Relaxed surfaces of V6NiGa (Pm-3)

Miller indices refer to the conventional cell with roughly a = 4.7 Å. A slab's termination, or an adsorbate's site, needn't be the most stable one. Unless it was free, the lattice is the bulk crystal's, which may come from another functional.

A (100) slab (3 Ga, 3 Ni and 18 V atoms, net moment 8.2 μB), relaxed in r2SCAN with the first 8 atoms held:
24
Lattice="4.6963 0 0 0 4.6963 0 0 0 27.4412" pbc="T T F"
V 0 2.348 11.976
Ni 0 0 13.117
V 2.348 1.14 13.117
V 2.348 3.556 13.117
V 0 2.348 14.257
V 1.14 0 15.465
V 3.556 0 15.465
Ga 2.348 2.348 15.465
V 0 2.348 7.264
Ni 0 0 8.423
V 2.348 1.193 8.458
V 2.348 3.503 8.458
V 0 2.348 9.52
V 1.167 0 10.758
V 3.529 0 10.758
Ga 2.348 2.348 10.779
V 0 2.348 16.699
Ni 0 0 17.777
V 2.348 1.157 17.821
V 2.348 3.539 17.821
V 0 2.348 19.111
V 1.13 0 19.979
V 3.567 0 19.979
Ga 2.348 2.348 20.277

A (100) slab (6 Ga, 6 Ni and 36 V atoms, net moment 6.4 μB), relaxed in r2SCAN with the first 18 atoms held:
48
Lattice="4.6963 0 0 0 9.3925 0 0 0 28.6488" pbc="T T F"
V 2.348 0 11.976
V 2.348 4.696 11.976
Ni 0 0 13.117
V 1.14 2.348 13.117
V 3.556 2.348 13.117
Ni 0 4.696 13.117
V 1.14 7.044 13.117
V 3.556 7.044 13.117
V 2.348 0 14.257
V 2.348 4.696 14.257
V 0 1.14 15.465
Ga 2.348 2.348 15.465
V 0 3.556 15.465
V 0 5.837 15.465
Ga 2.348 7.044 15.465
V 0 8.252 15.465
V 2.348 0 16.673
V 2.348 4.696 16.673
V 2.348 0 7.25
Ni 0 0 8.39
V 1.183 2.278 8.507
V 3.513 2.278 8.507
Ni 0 4.696 8.54
V 1.183 7.114 8.507
V 3.513 7.114 8.507
V 2.348 4.696 9.429
V 2.348 0 9.53
V 0 1.177 10.767
Ga 2.348 2.363 10.797
V 0 3.531 10.75
V 0 5.861 10.75
Ga 2.348 7.029 10.797
V 0 8.216 10.767
Ni 0 0 17.747
V 1.153 2.349 17.833
V 3.543 2.349 17.833
Ni 0 4.696 17.79
V 1.153 7.044 17.833
V 3.543 7.044 17.833
V 2.348 0 19.072
V 2.348 4.696 19.06
V 0 1.205 19.934
V 0 8.187 19.934
V 0 3.637 20.094
V 0 5.756 20.094
Ga 2.348 2.313 20.333
Ga 2.348 7.08 20.333
V 2.348 4.696 21.38

A (210) slab (10 Ga, 10 Ni and 60 V atoms, net moment 31.5 μB), relaxed in r2SCAN:
80
Lattice="4.6963 0 0 0 21.0023 0 0 0 25.0612" pbc="T T F"
Ni 0 20.771 7.517
V 0 4.383 8.073
Ga 2.348 13.62 8.123
V 0 14.921 8.064
Ga 2.348 3.078 8.157
V 2.348 0.363 8.282
V 2.348 5.742 8.281
V 2.348 10.905 8.273
V 2.348 16.275 8.295
V 1.131 8.325 8.463
V 3.566 8.325 8.463
V 1.199 18.849 8.514
V 3.497 18.849 8.514
V 0 2.059 8.846
V 0 12.579 8.808
Ni 0 6.337 9.371
Ni 0 16.867 9.369
V 0 10.511 9.847
V 0 0.032 9.944
V 2.348 12.079 10.338
V 2.348 1.578 10.391
V 1.153 4.15 10.395
V 3.544 4.15 10.395
V 2.348 6.775 10.396
V 1.15 14.671 10.387
V 3.547 14.671 10.387
V 2.348 17.312 10.415
Ga 2.348 9.435 10.46
Ga 2.348 19.96 10.528
V 0 8.372 11.01
V 0 18.903 11.048
Ni 0 12.593 11.432
Ni 0 2.101 11.474
V 0 6.289 11.998
V 0 16.794 12.002
V 2.348 13.12 12.398
V 2.348 2.62 12.451
Ga 2.348 5.251 12.531
V 1.145 10.498 12.496
V 3.551 10.498 12.496
Ga 2.348 15.752 12.531
V 1.145 0.003 12.565
V 3.551 0.003 12.565
V 2.348 7.881 12.61
V 2.348 18.383 12.663
V 0 4.212 13.063
V 0 14.71 13.059
Ni 0 8.4 13.587
Ni 0 18.91 13.629
V 0 12.6 14.014
V 0 2.13 14.051
Ga 2.348 11.544 14.533
Ga 2.348 1.066 14.601
V 2.348 14.192 14.647
V 2.348 3.726 14.665
V 1.153 6.351 14.666
V 3.544 6.351 14.666
V 2.348 8.924 14.67
V 1.15 16.833 14.674
V 3.547 16.833 14.674
V 2.348 19.425 14.723
V 0 10.469 15.117
V 0 20.993 15.214
Ni 0 4.164 15.69
Ni 0 14.637 15.693
V 0 8.442 16.215
V 0 18.924 16.253
V 1.199 12.654 16.547
V 3.497 12.654 16.547
V 1.131 2.176 16.598
V 3.566 2.176 16.598
V 2.348 4.759 16.78
V 2.348 10.138 16.779
V 2.348 15.228 16.766
V 2.348 20.599 16.788
Ga 2.348 7.423 16.904
Ga 2.348 17.884 16.938
V 0 6.118 16.988
V 0 16.582 16.998
Ni 0 10.733 17.544

A (211) slab (6 Ga, 6 Ni and 36 V atoms, net moment 13.1 μB), relaxed in r2SCAN:
48
Lattice="6.6415 0 0 0 8.1342 0 0 0 25.1322" pbc="T T F"
V 0.889 2.186 7.44
V 5.66 6.07 7.417
Ga 3.383 1.268 7.651
V 5.042 3.309 7.721
V 1.668 7.31 7.743
Ni 3.258 5.349 7.985
V 5.885 0.715 8.319
V 0.737 4.735 8.344
V 2.483 3.354 9.15
V 4.127 7.453 9.223
V 1.67 0.676 9.612
Ni 6.641 2.684 9.747
V 5.029 4.676 9.661
Ga 6.636 6.788 9.734
V 4.175 2.001 10.127
V 2.492 6.143 10.185
V 5.773 0.703 11.137
V 0.813 4.718 11.156
Ni 3.308 0.005 11.59
V 1.659 2.001 11.564
Ga 3.314 4.047 11.586
V 4.973 6.107 11.653
V 5.824 3.413 12.097
V 0.837 7.447 12.123
V 4.138 2.01 13.036
V 2.483 6.11 13.01
Ga 0.007 1.376 13.546
Ni 0.013 5.418 13.542
V 4.99 7.45 13.48
V 1.662 3.422 13.569
V 2.507 0.705 13.976
V 4.189 4.719 13.995
V 0.829 7.414 14.947
V 5.787 3.421 15.005
Ni 3.322 2.738 15.385
Ga 3.326 6.769 15.398
V 4.933 0.747 15.471
V 1.651 4.747 15.52
V 5.835 6.104 15.909
V 0.838 2.069 15.982
V 2.583 0.688 16.788
V 4.077 4.708 16.813
Ni 0.062 0.073 17.148
V 4.92 2.114 17.411
V 1.653 6.247 17.389
Ga 6.579 4.155 17.481
V 2.431 3.236 17.692
V 4.302 7.487 17.715

A (111) slab (8 Ga, 8 Ni and 48 V atoms, net moment 0.9 μB), relaxed in r2SCAN:
64
Lattice="6.6415 0 0 0 11.5035 0 0 0 25.4056" pbc="T T F"
Ni 0.031 0.024 7.595
V 2.651 0.479 8.019
V 4.894 1.977 8.029
V 2.42 3.197 7.988
V 1.493 7.823 8.048
V 5.75 9.067 7.957
V 6.013 6.28 8.058
Ga 6.623 3.834 8.56
Ga 3.321 9.583 8.59
V 4.952 0.028 9.339
V 0.894 1.446 9.314
V 4.122 4.27 9.316
V 1.669 5.765 9.311
V 4.2 7.194 9.301
V 0.824 10.038 9.305
Ni 3.319 1.912 10.054
Ni 6.626 7.682 10.062
V 5.819 5.289 10.636
V 2.475 8.162 10.64
V 5.795 2.414 10.654
V 1.643 3.803 10.656
V 4.982 9.551 10.67
V 2.528 11.044 10.663
Ga 0.008 0.001 11.354
Ga 3.323 5.759 11.356
V 4.12 0.45 12.007
V 1.642 1.949 12.004
V 4.164 3.345 11.983
V 0.798 6.199 11.982
V 4.959 7.705 12.011
V 0.868 9.09 11.999
Ni 6.633 3.837 12.701
Ni 3.33 9.583 12.705
V 5.843 1.468 13.399
V 2.453 4.331 13.406
V 5.003 5.716 13.395
V 2.522 7.222 13.424
V 5.799 10.076 13.422
V 1.679 11.471 13.402
Ga 6.639 7.662 14.049
Ga 3.313 1.917 14.052
V 0.793 2.376 14.742
V 4.98 3.87 14.736
V 1.678 9.618 14.75
V 0.846 5.258 14.765
V 4.143 8.132 14.769
V 4.167 11.007 14.752
Ni 3.336 5.739 15.344
Ni 0.001 0.005 15.351
V 2.427 0.471 16.092
V 5.01 1.889 16.066
V 2.496 3.383 16.101
V 5.763 6.227 16.104
V 1.652 7.655 16.095
V 5.84 9.151 16.089
Ga 0 3.838 16.815
Ga 3.34 9.586 16.846
V 3.95 7.141 17.347
V 0.67 1.439 17.387
V 4.212 4.354 17.449
V 1.827 5.598 17.357
V 0.9 10.224 17.418
V 5.068 11.443 17.376
Ni 3.29 1.893 17.81

A (110) slab (4 Ga, 4 Ni and 24 V atoms, net moment 10.2 μB), relaxed in r2SCAN with the first 12 atoms held:
32
Lattice="4.6963 0 0 0 6.6415 0 0 0 27.0366" pbc="T T F"
V 2.348 0.806 11.407
V 0 2.467 11.455
V 1.14 4.981 12.261
V 3.556 4.981 12.261
V 0 0.854 13.068
V 2.348 2.514 13.115
Ga 2.348 0 13.922
Ni 0 3.321 13.922
V 2.348 4.127 14.728
V 0 5.788 14.775
V 1.14 1.66 15.582
V 3.556 1.66 15.582
Ga 2.348 0.106 7.252
Ni 0 3.185 7.545
V 2.348 4.115 8.03
V 0 5.924 8.046
V 1.17 1.613 9.036
V 3.526 1.613 9.036
V 0 4.226 9.696
V 2.348 5.801 9.726
Ga 2.348 3.333 10.61
Ni 0 6.635 10.6
V 0 4.163 16.414
V 2.348 5.834 16.449
Ni 0 0.017 17.211
Ga 2.348 3.302 17.232
V 2.348 0.821 18.162
V 0 2.45 18.171
V 1.154 5.023 18.791
V 3.542 5.023 18.791
V 0 0.685 19.788
V 2.348 2.609 19.779

A (201) slab (10 Ga, 10 Ni and 60 V atoms, net moment 30.6 μB), relaxed in r2SCAN:
80
Lattice="4.6963 0 0 0 21.0023 0 0 0 25.0612" pbc="T T F"
Ga 2.348 1.066 7.286
V 2.348 7.381 7.887
V 2.348 17.946 7.863
V 0 11.003 8.236
V 0 0.511 8.304
V 0 5.88 8.279
V 0 16.398 8.276
Ni 0 8.422 8.43
V 1.187 3.05 8.496
V 3.509 3.05 8.496
V 1.188 13.616 8.499
V 3.508 13.616 8.499
Ni 0 18.938 8.498
V 2.348 9.399 8.82
V 2.348 19.962 8.853
Ga 2.348 5.22 9.318
Ga 2.348 15.778 9.295
V 2.348 11.497 9.837
V 2.348 1.044 9.953
V 0 4.74 10.42
V 1.168 7.325 10.421
V 3.529 7.325 10.421
V 0 10.034 10.369
Ni 0 12.571 10.423
V 0 15.251 10.386
V 1.168 17.847 10.441
V 3.529 17.847 10.441
Ni 0 2.095 10.47
V 0 20.558 10.459
V 2.348 13.651 10.898
V 2.348 3.136 10.981
Ga 2.348 9.427 11.456
Ga 2.348 19.943 11.522
V 2.348 5.291 12.02
V 2.348 15.8 11.998
V 0 3.712 12.503
Ni 0 6.301 12.531
V 1.145 11.545 12.488
V 3.551 11.545 12.488
V 0 14.192 12.463
Ni 0 16.802 12.531
V 1.145 1.057 12.573
V 3.551 1.057 12.573
V 0 8.889 12.558
V 0 19.412 12.598
V 2.348 7.311 13.041
V 2.348 17.804 13.063
Ga 2.348 13.66 13.539
Ga 2.348 3.175 13.605
V 2.348 9.465 14.081
V 2.348 19.952 14.163
Ni 0 0.03 14.638
V 1.168 5.277 14.641
V 3.529 5.277 14.641
V 0 7.862 14.642
Ni 0 10.507 14.591
V 0 13.046 14.602
V 1.168 15.756 14.621
V 3.529 15.756 14.621
V 0 2.568 14.692
V 0 18.353 14.675
V 2.348 11.558 15.108
V 2.348 1.105 15.224
Ga 2.348 7.381 15.743
Ga 2.348 17.826 15.766
V 2.348 3.202 16.241
V 2.348 13.642 16.208
Ni 0 4.179 16.631
V 1.187 9.552 16.565
V 3.509 9.552 16.565
Ni 0 14.666 16.564
V 1.188 19.987 16.562
V 3.508 19.987 16.562
V 0 1.598 16.825
V 0 6.722 16.783
V 0 12.09 16.757
V 0 17.206 16.786
V 2.348 5.22 17.174
V 2.348 15.657 17.199
Ga 2.348 11.536 17.775

A (321) slab (9 Ga, 9 Ni and 54 V atoms, net moment 22.4 μB), relaxed in r2SCAN:
72
Lattice="8.1342 0 0 2.7114 10.1451 0 0 0 25.2107" pbc="T T F"
V 3.379 1.382 7.294
V 7.4 9.115 7.448
Ga 1.218 2.879 7.473
V 2.218 5.331 7.678
V 0.918 0.288 7.8
Ni 5.309 2.957 7.841
V 7.355 4.643 7.826
V 6.052 7.092 7.99
V 3.341 7.655 8.427
V 4.746 5.259 8.664
V 7.404 1.839 8.839
V 8.798 6.843 8.83
Ni 5.423 9.362 8.827
Ga 9.539 9.415 8.768
V 4.699 0.888 9.155
V 3.313 3.491 9.156
V 2.004 1.637 9.73
V 8.8 4.191 9.715
V 6.174 3.253 10.108
Ga 6.785 5.815 10.149
V 7.491 8.361 10.102
Ni 2.68 5.798 10.153
V 4.696 7.433 10.369
V 3.373 9.995 10.398
V 6.128 0.522 11.036
V 10.155 8.115 11.037
Ga 4.058 2.181 11.346
Ni 8.132 2.186 11.315
V 6.098 9.749 11.321
V 4.72 4.733 11.39
V 1.992 3.802 11.625
V 8.824 6.378 11.674
V 7.442 4.508 12.317
V 6.113 7.058 12.364
V 2.019 1.1 12.602
V 3.404 6.147 12.609
Ga 4.067 8.696 12.605
Ni 8.134 8.696 12.605
V 7.444 0.189 12.847
V 6.115 2.738 12.894
V 4.733 0.869 13.537
V 3.431 3.445 13.586
V 0.703 2.514 13.821
Ga 1.364 5.066 13.865
Ni 5.425 5.061 13.896
V 10.171 7.643 13.89
V 7.429 6.724 14.175
V 6.113 9.277 14.174
V 4.762 7.397 14.812
V 3.438 9.958 14.842
Ni 2.742 1.448 15.058
Ga 6.772 1.432 15.062
V 7.383 3.993 15.103
V 8.777 9.031 15.108
V 4.757 3.055 15.496
V 3.419 5.61 15.481
V 2.11 3.756 16.055
V 8.858 6.358 16.055
V 4.759 0.403 16.381
V 6.153 5.408 16.372
Ni 2.711 8.029 16.384
Ga 6.729 7.977 16.443
V 0.677 1.988 16.546
V 4.793 9.736 16.784
V 7.505 0.155 17.22
V 6.202 2.604 17.384
Ni 8.248 4.29 17.37
V 4.505 6.958 17.411
V 3.205 1.915 17.532
Ga 4.205 4.368 17.738
V 8.868 8.277 17.763
V 2.044 5.865 17.917

A (312) slab (9 Ga, 9 Ni and 54 V atoms, net moment 23.5 μB), relaxed in r2SCAN:
72
Lattice="8.1342 0 0 -2.7114 10.1451 0 0 0 25.2824" pbc="T T F"
V 4.513 8.626 7.396
Ga -1.393 7.236 7.528
V 1.049 1.071 7.606
V 1.904 9.852 7.647
V 3.385 4.901 7.698
V 0.587 5.544 7.891
Ni 2.56 7.262 7.879
V -0.583 3.159 8.02
V 4.623 2.425 8.437
V 6.144 4.876 8.64
Ga 6.766 0.752 8.699
V 2.037 3.325 8.907
V 0.634 8.344 8.856
Ni 2.782 0.674 9.017
V 4.767 6.715 9.237
V -2.087 9.203 9.155
V 1.996 5.896 9.847
V 3.412 8.538 9.827
V 0.662 1.826 10.069
V -0.668 6.873 10.084
Ni -0.01 4.349 10.17
Ga 4.09 4.349 10.172
V 6.121 2.697 10.408
V 4.774 0.212 10.458
V 3.434 1.978 11.062
V -0.732 9.587 11.058
V 7.424 0.368 11.355
V 6.147 5.476 11.389
Ga 1.349 7.977 11.374
Ni 5.439 7.98 11.37
V 2.025 3.815 11.723
V 3.403 6.354 11.757
V -0.704 3.074 12.301
V 0.695 5.59 12.331
Ga 1.356 1.449 12.641
Ni 5.423 1.449 12.641
V 3.412 9.086 12.593
V 4.722 3.958 12.69
V -0.695 7.453 12.952
V 0.704 9.97 12.982
V 4.731 6.689 13.526
V -2.025 9.229 13.56
V 3.422 2.531 13.928
Ga -1.349 5.067 13.908
Ni 2.695 5.064 13.912
V 1.988 7.568 13.894
V 7.411 0.92 14.221
V 0.732 3.457 14.225
V 6.071 2.687 14.825
V 4.724 0.202 14.874
Ni 0.01 8.695 15.112
Ga 4.044 8.695 15.11
V 2.049 1.073 15.213
V 0.668 6.171 15.199
V 6.138 7.148 15.435
V 4.722 4.506 15.455
V 3.367 6.328 16.045
V 2.087 3.84 16.128
Ni -0.07 2.225 16.266
V -0.634 4.7 16.427
V -2.037 9.719 16.375
Ga 4.08 2.146 16.583
V 1.99 8.168 16.642
V 6.222 0.473 16.846
V 0.583 9.885 17.263
Ni 5.574 5.782 17.404
V -0.587 7.5 17.391
V 6.23 3.191 17.635
V 4.749 8.143 17.585
V 1.662 1.827 17.676
Ga 1.393 5.808 17.754
V 3.621 4.417 17.886

A (221) slab (7 Ga, 7 Ni and 42 V atoms, net moment 14 μB), relaxed in r2SCAN with the first 20 atoms held:
56
Lattice="6.6415 0 0 3.3208 9.9623 0 0 0 25.1602" pbc="T T F"
V 8.302 9.377 10.813
V 7.495 3.036 11.238
Ga 6.642 5.535 11.216
V 5.788 8.033 11.194
V 4.981 1.692 11.618
V 0.806 0.269 12.021
V 2.514 5.266 11.976
Ni 3.321 7.748 11.999
V 4.981 3.843 12.379
Ga 3.321 0 12.781
V 2.467 2.498 12.759
V 7.495 7.464 12.804
V 4.981 6.12 13.184
V 9.156 9.693 13.542
Ni 6.642 2.214 13.564
V 7.448 4.696 13.586
V 4.981 8.27 13.944
Ga 3.321 4.428 14.347
V 2.467 6.926 14.324
V 4.175 1.929 14.369
V 5.925 2.105 7.369
V 7.51 6.952 7.462
Ni 6.686 4.507 7.564
V 1.829 0.292 7.93
V 4.034 4.201 8.034
Ga 3.379 6.762 7.972
V 8.976 9.236 8.117
V 1.68 2.719 8.488
V 4.186 1.465 8.891
V 5.815 6.418 8.885
Ni 6.671 8.8 8.948
V 1.697 4.939 9.276
V 5.743 3.574 9.631
Ga 6.65 1.116 9.668
V 4.118 8.593 9.669
V 8.334 7.168 10.034
V 2.491 0.868 10.405
Ni 3.308 3.337 10.444
V 4.136 5.824 10.386
V 1.641 0.562 14.72
Ni 6.646 6.615 15.073
V 7.471 9.051 15.133
V 5.774 4.165 15.211
V 1.592 2.778 15.478
V 5.875 1.378 15.927
V 4.218 6.305 15.897
Ga 3.366 8.849 15.969
V 8.224 4.981 16.231
Ni 3.317 1.059 16.505
V 4.03 3.426 16.719
V 5.845 8.391 16.776
V 8.321 7.185 17.003
V 1.107 0.923 17.34
V 5.99 5.806 17.434
Ga 6.631 3.263 17.559
V 8.09 9.676 17.636
